Relaxed structures: Y5B

In Y5B, every B atom was replaced by Si or Ge. Each began in the structure of Y5B, and the atoms and the lattice relaxed within its symmetry.

Y5B (R-3m), relaxed in PBEsol:
{"group": "R-3m", "cell": {"a": 3.547, "c": 45.121}, "sites": [["B", "3b", 0, 0, 0.5], ["Y", "3a", 0, 0, 0], ["Y", "6c", 0, 0, 0.2014], ["Y", "6c", 0, 0, 0.3962]]}

Y5B (R-3m), relaxed in HSEsol:
{"group": "R-3m", "cell": {"a": 3.584, "c": 45.911}, "sites": [["B", "3b", 0, 0, 0.5], ["Y", "3a", 0, 0, 0], ["Y", "6c", 0, 0, 0.2006], ["Y", "6c", 0, 0, 0.3961]]}

Y5B (R-3m), relaxed in HSE06:
{"group": "R-3m", "cell": {"a": 3.634, "c": 46.305}, "sites": [["B", "3b", 0, 0, 0.5], ["Y", "3a", 0, 0, 0], ["Y", "6c", 0, 0, 0.2001], ["Y", "6c", 0, 0, 0.3964]]}

Y5Si (C2/m), unstable to distortion according to a learned potential, relaxed in r2SCAN:
{"group": "C2/m", "cell": {"a": 6.79, "b": 3.591, "c": 15.667, "beta": 99.65}, "sites": [["Si", "2d", 0, 0.5, 0.5], ["Y", "2a", 0, 0, 0], ["Y", "4i", 0.1145, 0.5, 0.8137], ["Y", "4i", 0.2261, 0, 0.6165]]}

Y5Ge (C2/m), relaxed in r2SCAN:
{"group": "C2/m", "cell": {"a": 6.82, "b": 3.615, "c": 15.654, "beta": 99.67}, "sites": [["Ge", "2d", 0, 0.5, 0.5], ["Y", "2a", 0, 0, 0], ["Y", "4i", 0.1139, 0.5, 0.814], ["Y", "4i", 0.2266, 0, 0.618]]}

Y5Ge (C2/m), relaxed in HSEsol:
{"group": "C2/m", "cell": {"a": 6.731, "b": 3.558, "c": 15.598, "beta": 99.33}, "sites": [["Ge", "2d", 0, 0.5, 0.5], ["Y", "2a", 0, 0, 0], ["Y", "4i", 0.1132, 0.5, 0.8149], ["Y", "4i", 0.2265, 0, 0.6189]]}

Y5Ge (C2/m), relaxed in HSE06:
{"group": "C2/m", "cell": {"a": 6.866, "b": 3.61, "c": 15.73, "beta": 99.96}, "sites": [["Ge", "2d", 0, 0.5, 0.5], ["Y", "2a", 0, 0, 0], ["Y", "4i", 0.1163, 0.5, 0.8139], ["Y", "4i", 0.2286, 0, 0.6166]]}
